Relaxed structures: P63mc GaN(11-20) on P21 HfZrO4(10-2) [ferroelectric hafnia (210)]

2 cells of GaN(11-20) on 1 of HfZrO4(10-2), with [0001] along [010]; the film is strained by +3.1% and −2.4% in the plane and −0.3% along its normal. The learned potential PET-MAD placed the film on the substrate, for up to three pairs of terminations. DFT then relaxed up to 6 Å on each side of the interface, with the rest of the substrate held and the rest of the film rigid, and the same atoms of each slab alone.

The strained slab of P63mc GaN(11-20) alone (48 Ga and 48 N atoms), relaxed in r2SCAN+rVV10:
96
Lattice="5.0603 0 0 0 11.3616 0 0 0 30.72" pbc="T T F"
N 1.942 3.578 6.654
N 4.472 5.46 6.655
N 1.942 9.259 6.654
N 4.472 11.141 6.655
Ga 3.749 3.765 6.869
Ga 1.219 5.273 6.869
Ga 3.749 9.446 6.869
Ga 1.219 10.953 6.869
N 1.928 0.753 8.226
Ga 3.861 0.754 8.183
Ga 1.331 2.603 8.183
N 4.458 2.605 8.226
N 1.928 6.433 8.226
Ga 3.861 6.435 8.183
Ga 1.331 8.284 8.183
N 4.458 8.286 8.227
N 1.916 3.582 9.813
Ga 3.856 3.584 9.834
Ga 1.326 5.455 9.833
N 4.446 5.457 9.814
N 1.916 9.263 9.813
Ga 3.856 9.265 9.834
Ga 1.326 11.136 9.833
N 4.447 11.138 9.814
Ga 3.859 0.738 11.393
N 1.921 0.753 11.399
Ga 1.329 2.621 11.393
N 4.451 2.606 11.4
N 1.921 6.434 11.399
Ga 3.859 6.419 11.393
Ga 1.329 8.302 11.393
N 4.451 8.287 11.4
N 1.919 3.59 12.977
Ga 3.859 3.579 12.979
Ga 1.328 5.461 12.977
N 4.449 5.45 12.979
N 1.919 9.271 12.977
Ga 3.859 9.26 12.979
Ga 1.328 11.142 12.977
N 4.449 11.131 12.979
Ga 3.859 0.739 14.565
N 1.919 0.75 14.564
Ga 1.328 2.621 14.563
N 4.449 2.61 14.565
N 1.919 6.431 14.564
Ga 3.859 6.42 14.565
Ga 1.328 8.302 14.563
N 4.449 8.291 14.565
N 1.919 3.59 16.15
Ga 1.328 5.461 16.15
N 1.919 9.271 16.15
Ga 1.328 11.142 16.15
Ga 3.859 3.579 16.151
N 4.449 5.45 16.151
Ga 3.859 9.26 16.151
N 4.449 11.131 16.151
Ga 3.859 0.739 17.737
N 1.919 0.75 17.736
Ga 1.328 2.621 17.736
N 4.449 2.61 17.737
N 1.919 6.431 17.736
Ga 3.859 6.42 17.737
Ga 1.328 8.302 17.736
N 4.449 8.291 17.737
N 1.919 3.59 19.322
Ga 3.859 3.579 19.323
Ga 1.328 5.461 19.322
N 4.449 5.45 19.323
N 1.919 9.271 19.322
Ga 3.859 9.26 19.323
Ga 1.328 11.142 19.322
N 4.449 11.131 19.323
N 1.913 0.739 20.91
Ga 3.854 0.746 20.882
Ga 1.324 2.612 20.88
N 4.443 2.618 20.911
N 1.913 6.42 20.91
Ga 3.854 6.427 20.882
Ga 1.324 8.293 20.88
N 4.443 8.299 20.911
N 1.925 3.588 22.493
Ga 3.859 3.597 22.535
Ga 1.328 5.44 22.534
N 4.454 5.448 22.492
N 1.925 9.269 22.493
Ga 3.859 9.277 22.535
Ga 1.328 11.12 22.534
N 4.454 11.129 22.492
Ga 3.747 0.933 23.837
Ga 1.217 2.42 23.838
Ga 3.747 6.614 23.837
Ga 1.217 8.101 23.838
N 1.942 0.73 24.068
N 4.473 2.623 24.07
N 1.942 6.411 24.068
N 4.473 8.304 24.07
